Relaxed structures: amorphous Si49Mg42Ta9 oxide

A learned potential made each cell by melting and quenching, and set its density. DFT then relaxed only the atoms.

A cell of the glass (Mg13O48Si15Ta2), relaxed in r2SCAN:
78
Lattice="10.0693 0 0 0 10.0693 0 0 0 10.0693" pbc="T T T"
Si 4.955 6.638 0.023
O 8.246 1.153 0.231
O 5.64 2.652 0.163
Si 6.556 3.987 0.202
O 5.561 5.235 0.576
O 9.31 5.726 0.791
O 2.564 2.363 1.021
Mg 9.95 7.596 0.951
O 4.558 7.624 1.24
O 7.646 3.781 1.488
Mg 2.122 0.229 1.616
Mg 4.593 1.949 1.729
O 0.014 3.241 1.769
Si 9.063 4.563 1.832
Mg 8.383 1.876 1.981
O 4.029 0.02 2.064
O 0.952 8.842 2.118
Si 1.589 2.875 2.222
Si 4.927 8.767 2.339
O 6.486 9.238 2.289
O 2.22 4.25 2.842
O 8.895 0.119 2.917
O 9.069 7.6 2.974
O 1.503 1.552 3.138
O 6.864 1.544 3.337
Si 9.948 8.961 3.302
O 4.503 3.023 3.443
O 9.057 5.044 3.358
Si 7.302 10.041 3.464
O 6.795 6.307 3.567
O 4.756 8.044 3.802
Si 3.478 4.184 3.881
Si 8.384 6.435 3.9
O 4.28 5.546 4.133
Si 5.422 6.676 4.405
Mg 6.004 2.679 4.755
O 0.473 9.09 4.789
O 7.376 9.327 4.847
Mg 1.09 0.919 4.955
O 9.627 2.022 5.314
O 2.697 3.797 5.298
O 8.797 6.646 5.419
O 7.323 3.742 5.786
O 5.914 6.781 5.938
O 2.684 1.228 6.154
Mg 6.328 8.721 6.281
O 4.89 2.75 6.44
Si 3.297 2.767 6.449
Mg 0.084 7.78 6.361
O 4.844 9.81 6.383
Mg 7.522 5.612 6.61
Ta 8.722 2.779 6.674
Mg 1.383 4.693 6.974
O 9.562 4.406 7.094
Si 3.611 0.196 7.193
O 1.652 6.635 7.17
O 7.429 1.536 7.596
O 2.53 3.329 7.727
O 2.6 9.106 7.689
O 0.036 9.235 7.813
O 7.382 9.114 7.897
O 9.858 1.843 8.131
O 8.405 6.674 8.087
Mg 5.622 2.091 8.251
O 3.892 1.146 8.477
Ta 8.663 0.446 8.709
Si 1.374 9.167 8.732
Si 2.048 6.427 8.76
O 7.414 4.191 8.93
Si 7.643 7.839 8.888
Mg 9.276 5.114 8.952
O 1.222 5.122 9.144
Mg 2.167 2.079 9.17
O 3.639 6.399 9.159
O 6.147 7.356 9.278
O 1.395 7.741 9.573
O 1.414 0.295 9.787
O 8.603 8.568 9.967

A cell of the glass (Mg12O50Si14Ta4), relaxed in r2SCAN:
80
Lattice="10.1711 0 0 0 10.1711 0 0 0 10.1711" pbc="T T T"
O 8.486 1.909 0.085
O 8.012 8.519 0.052
O 3.667 3.804 0.304
Si 4.255 2.267 0.385
O 5.7 5.66 0.369
O 5.89 2.373 0.552
O 9.582 4.355 0.58
Mg 5.104 7.7 0.647
O 0.801 2.245 0.948
Mg 1.469 0.448 0.977
O 3.458 1.533 1.56
O 8.812 6.512 1.697
O 3.788 8.664 1.723
O 10.011 9.372 1.692
Ta 8.224 8.46 1.945
Si 9.39 4.997 2.075
Mg 6.702 5.556 2.181
O 6.479 7.63 2.405
Mg 1.825 2.946 2.54
O 3.705 6.186 2.675
O 7.416 10.122 2.694
O 8.118 4.286 2.806
O 1.818 0.017 2.851
Si 3.177 7.715 2.871
Mg 3.731 0.203 2.984
O 1.568 7.66 3.033
O 0.459 4.65 3.101
Si 0.67 9.059 3.148
O 3.419 3.648 3.407
O 9.351 8.19 3.563
Si 3.985 5.043 3.818
O 5.661 5.24 4
O 0.745 2.11 4.069
Mg 9.148 3.067 4.118
Si 7.095 0.457 4.223
O 3.841 8.363 4.217
Mg 5.843 8.302 4.327
O 5.371 0.499 4.38
O 7.659 1.854 4.712
O 0.507 9.63 4.82
Mg 1.202 5.079 5.045
O 7.819 6.581 4.996
O 2.937 0.85 5.078
Si 1.256 0.955 5.08
O 7.437 9.309 5.109
O 3.271 5.511 5.229
Si 6.406 5.856 5.399
Ta 9.127 7.891 5.479
O 0.301 6.721 5.635
Si 4.431 1.077 5.717
O 5.52 7.101 5.875
Mg 3.609 7.369 5.906
O 4.813 2.555 6.118
O 9.307 3.436 6.118
Mg 7.319 2.903 6.412
O 6.613 4.695 6.421
O 0.807 1.388 6.588
O 1.675 3.889 6.615
Mg 3.65 4.022 6.758
O 4.711 0.047 6.957
Si 0.411 2.941 7.005
O 2.522 7.959 7.309
O 9.007 8.452 7.335
O 4.551 4.925 8.285
O 7.037 2.979 8.372
Mg 6.579 4.887 8.384
Si 4.92 0.131 8.588
O 0.105 2.949 8.602
O 8.111 6.062 8.632
O 6.474 0.484 8.995
Ta 9.062 7.525 8.959
Ta 2.447 8.037 9.092
O 4.053 1.411 9.157
O 4.505 8.85 9.208
O 0.679 7.148 9.323
Si 7.006 1.934 9.586
O 1.816 9.652 9.556
Si 4.263 5.19 9.85
O 3.36 6.534 10.056
Si 9.84 2.856 10.159

A cell of the glass (Mg13O48Si15Ta2), relaxed in r2SCAN:
78
Lattice="10.0693 0 0 0 10.0693 0 0 0 10.0693" pbc="T T T"
Ta 8.659 1.043 0.045
Ta 5.839 9.347 0.016
Si 9.541 5.541 0.411
O 2.615 0.484 0.509
O 9.398 7.153 0.597
O 4.92 2.635 0.742
Si 0.417 8.332 0.812
O 9.74 9.785 0.82
O 7.012 0.393 1.328
Mg 3.071 2.207 1.427
O 8.88 2.363 1.546
O 4.852 9.126 1.686
O 6.472 4.664 1.767
Mg 6.797 2.674 1.863
O 1.415 3.011 1.896
O 9.565 4.865 1.885
O 1.236 8.194 2.175
Si 10.012 3.334 2.311
Mg 2.659 9.618 2.258
O 5.458 6.854 2.619
O 3.28 1.174 3.14
Si 5.879 5.361 3.079
Si 4.878 8.274 3.069
Mg 7.466 0.02 3.388
Mg 1.864 7.127 3.646
O 3.388 8.285 3.6
O 4.577 4.586 3.671
O 7.372 1.982 3.92
O 9.683 3.237 3.926
O 8.714 8.867 4.173
O 5.8 9.024 4.202
O 6.934 5.522 4.271
O 2.262 5.47 4.621
Si 3.121 1.408 4.72
Si 8.515 2.634 4.889
Si 3.522 4.505 4.909
O 3.06 2.981 5.098
O 0.974 7.865 5.277
Si 9.402 8.064 5.344
O 1.791 0.762 5.369
O 9.128 6.36 5.352
O 4.409 0.726 5.51
Si 7.721 5.52 5.666
Si 5.154 9.371 5.764
O 8.063 3.908 5.934
O 9.063 1.604 6.024
Mg 0.928 5.864 6.021
Mg 2.234 9.107 6.197
O 4.247 4.889 6.331
O 4.059 8.309 6.315
O 6.441 9.384 6.699
O 9.037 8.597 6.834
Mg 8.098 0.26 7.05
Mg 0.854 1.48 7.022
O 7.076 6.163 6.951
O 0.42 4.35 7.353
O 2.103 6.295 7.628
Mg 7.424 7.868 7.787
O 2.062 0.084 7.901
Si 4.285 4.392 7.889
Mg 3.907 7.172 7.949
O 5.262 3.126 8.057
Mg 8.724 3.651 8.095
O 2.808 3.893 8.421
Si 1.556 4.953 8.361
O 9.613 1.782 8.657
O 4.805 5.611 8.803
O 5.272 0.746 9.028
O 7.681 9.854 9.01
O 3.986 8.694 9.242
Si 2.552 9.551 9.318
Si 5.604 2.279 9.397
O 8.338 5.06 9.51
O 7.218 2.485 9.573
O 6.479 7.661 9.593
O 1.459 8.357 9.649
O 0.922 5.195 9.821
Mg 6.441 5.659 9.991

A cell of the glass (Mg13O48Si15Ta2), relaxed in r2SCAN:
78
Lattice="10.0693 0 0 0 10.0693 0 0 0 10.0693" pbc="T T T"
O 5.017 2.111 0.078
O 9.032 5.671 0.187
O 6.767 7.166 0.203
Mg 0.88 4.827 0.381
Ta 8.804 7.582 0.544
Mg 7.098 5.223 0.8
O 7.992 9.25 0.95
O 0.45 8.242 1.14
Si 8.37 0.713 1.308
Mg 3.568 1.467 1.346
O 5.304 4.504 1.257
O 2.421 5.19 1.614
Mg 4.158 6.054 1.605
O 2.459 9.779 1.808
O 9.892 0.615 1.945
Si 0.927 9.487 2.103
O 7.309 1.203 2.429
O 0.151 4.814 2.489
O 7.572 4.554 2.612
O 8.63 6.976 2.613
O 4.102 2.542 2.841
O 4.632 7.411 2.825
Si 1.678 5.084 3.038
Mg 5.939 3.487 3.053
Si 8.816 5.395 3.12
O 5.298 9.928 3.648
O 0.657 8.879 3.672
O 1.804 6.511 3.789
Si 6.687 0.735 3.91
O 2.125 3.9 4.012
Si 4.691 8.451 4.009
Si 3.598 3.194 4.223
Mg 8.745 8.309 4.199
O 4.697 4.372 4.543
Si 1.707 7.922 4.529
O 6.479 2.175 4.591
O 9.097 5.374 4.703
O 3.138 8.631 4.733
O 7.649 9.795 4.72
O 3.436 2.036 5.328
O 5.403 7.865 5.364
Mg 5.213 5.839 5.777
O 8.236 7.466 5.905
O 0.975 7.674 5.954
Si 8.393 5.873 6.101
O 6.996 5.072 6.281
Mg 6.674 3.03 6.383
Mg 6.986 8.833 6.549
Si 3.68 1.77 6.909
Mg 3.98 8.375 6.894
O 3.754 6.276 7.11
O 3.965 0.219 7.349
O 9.466 5.624 7.327
O 5.09 2.442 7.369
O 8.247 2.642 7.532
O 2.281 2.327 7.559
Ta 0.786 7.207 7.807
O 7.389 0.211 7.933
O 5.754 8.022 7.929
O 0.059 0.945 8.3
O 2.142 8.368 8.284
Si 8.521 1.291 8.37
Mg 8.721 4.185 8.634
Si 3.469 5.793 8.611
Mg 5.511 0.793 8.689
Si 1.26 2.003 8.792
O 1.804 5.853 8.837
O 9.463 7.943 8.813
O 3.986 4.347 9.059
O 0.47 3.334 9.315
O 6.731 4.134 9.296
Si 5.495 7.915 9.501
O 4.192 6.82 9.738
Mg 2.817 9.472 9.779
O 2.194 1.281 9.902
Si 5.275 3.674 9.864
O 8.263 1.578 10.02
O 4.848 9.326 9.972

A cell of the glass (Mg12O50Si14Ta4), relaxed in r2SCAN:
80
Lattice="10.1711 0 0 0 10.1711 0 0 0 10.1711" pbc="T T T"
O 2.411 2.248 0.002
O 4.325 9.815 0.177
O 5.294 2.263 0.302
Mg 6.991 5.513 0.5
Ta 7.04 2.536 0.651
Mg 2.436 4.196 0.764
O 4.012 5.515 0.799
Mg 2.891 8.601 0.96
Mg 3.65 1.295 1.346
O 1.053 5.637 1.379
O 7.537 4.076 1.714
O 2.14 0.006 1.767
O 3.443 3.058 2.21
Si 4.414 6.103 2.256
O 0.776 8.089 2.348
O 7.275 1.502 2.361
O 6.079 6.024 2.367
O 3.887 7.631 2.375
O 8.96 6.356 2.543
Si 0.41 6.498 2.559
Si 1.018 9.685 2.787
O 4.789 0.5 2.996
O 9.973 0.426 3.168
Ta 7.633 5.261 3.343
Si 6.317 0.665 3.394
O 3.802 5.238 3.529
Si 3.39 3.646 3.671
Mg 3.964 9.037 3.71
O 6.99 9.382 3.683
Mg 8.93 1.878 3.813
O 9.088 3.908 3.797
O 0.821 5.848 4.024
O 1.86 3.385 4.189
O 1.997 9.467 4.175
O 6.548 4.213 4.493
O 7.437 6.807 4.627
O 6.592 1.577 4.767
O 4.316 2.959 4.843
Si 6.755 8.292 4.873
Ta 0.444 4.29 5.031
O 10.098 8.042 5.076
O 5.152 8.183 5.079
Si 5.874 2.98 5.267
Si 1.238 8.876 5.482
O 9.883 2.319 5.658
O 7.675 8.696 6.148
O 9.139 5.247 6.193
O 2.34 8.083 6.312
Ta 8.956 7.196 6.396
O 1.619 4.647 6.502
Mg 4.127 7.354 6.519
O 0.733 10.065 6.515
O 6.201 3.259 6.814
Si 10.076 1.271 6.874
O 8.593 0.863 7.424
Mg 7.563 4.574 7.465
O 3.834 5.724 7.628
O 7.432 6.564 7.597
Si 2.61 4.677 7.774
O 10.107 7.564 7.776
O 3.323 3.13 7.911
O 0.868 1.906 8.022
O 4.489 8.444 8.076
Mg 1.727 8.661 8.081
O 3.158 0.532 8.199
O 5.902 0.601 8.272
Si 7.542 0.302 8.537
Mg 5.313 2.832 8.472
Si 2.376 1.936 8.635
Si 4.528 9.871 8.773
O 7.729 8.932 8.912
O 1.75 4.868 9.105
Si 7.475 7.334 9.068
O 7.017 3.859 9.313
Mg 4.12 6.775 9.351
O 2.203 7.673 9.62
Mg 0.578 6.405 9.709
O 7.948 1.206 9.832
O 6.076 6.948 9.755
O 8.621 6.537 9.899

A cell of the glass (Mg13O50Si16Ta2), relaxed in r2SCAN:
81
Lattice="10.2088 0 0 0 10.2088 0 0 0 10.2088" pbc="T T T"
O 0.464 2.883 0.289
Si 5.05 3.015 0.344
Si 2.199 9.054 0.269
Si 9.48 1.7 0.6
O 7.916 5.287 0.561
O 2.229 5.36 0.81
Ta 7.997 7.208 0.754
O 4.625 4.477 0.885
O 8.283 2.715 1.058
Mg 4.989 8.055 1.06
O 5.459 2.129 1.67
O 9.438 7.631 1.73
O 10.132 0.891 1.846
Si 3.529 5.239 1.821
O 2.112 9.121 1.904
O 6.787 7.94 1.957
O 3.942 6.755 2.183
O 4.685 9.594 2.46
O 2.43 1.113 3.045
Si 3.191 9.765 2.977
Si 0.746 1.147 3.199
Si 6.094 2.065 3.182
O 3.285 4.433 3.197
O 7.266 0.988 3.43
Mg 10.077 8.32 3.398
Mg 6.541 9.299 3.391
O 0.448 2.657 3.725
O 6.333 3.62 3.666
O 0.995 6.787 3.939
Mg 3.156 6.976 4.063
Mg 3.145 2.767 4.2
O 0.319 0.001 4.257
O 4.867 1.609 4.286
O 2.917 9.04 4.394
O 8.327 8.498 4.587
O 5.069 6.398 4.86
Ta 5.548 4.603 5.129
O 5.795 9.553 5.232
Mg 8.404 0.657 5.324
Si 0.456 2.942 5.359
Si 0.794 6.163 5.396
O 0.623 4.55 5.554
Si 5.39 0.826 5.736
O 1.83 2.088 5.734
Mg 1.823 10.039 5.761
O 4.083 3.732 5.854
O 9.329 2.365 6.018
O 2.282 6.547 6.028
Mg 5.638 7.831 6.047
Si 8.72 8.155 6.131
O 6.731 1.585 6.21
O 9.779 6.9 6.19
O 6.813 4.575 6.406
O 4.119 0.875 6.785
O 9.243 9.539 6.779
O 7.384 7.684 7.05
Mg 7.771 2.993 7.076
Mg 3.148 2.66 7.21
O 4.177 8.048 7.218
Si 2.682 7.504 7.327
O 1.694 8.798 7.347
O 1.463 3.13 8.257
Mg 4.422 9.715 8.316
O 6.327 9.728 8.36
O 2.642 6.399 8.538
Si 7.084 8.375 8.589
Mg 10.091 9.583 8.646
O 8.824 3.645 8.808
Si 0.271 3.791 9.104
O 0.357 5.388 9.309
O 8.569 8.291 9.356
O 9.171 0.864 9.529
O 3.943 2.314 9.61
O 6.372 3.334 9.609
O 1.557 0.119 9.734
O 6.307 7.416 9.657
Si 1.656 6.24 9.802
Mg 2.094 1.943 9.853
O 3.722 8.901 9.997
O 1.238 7.773 10.122
Si 7.81 3.808 10.168
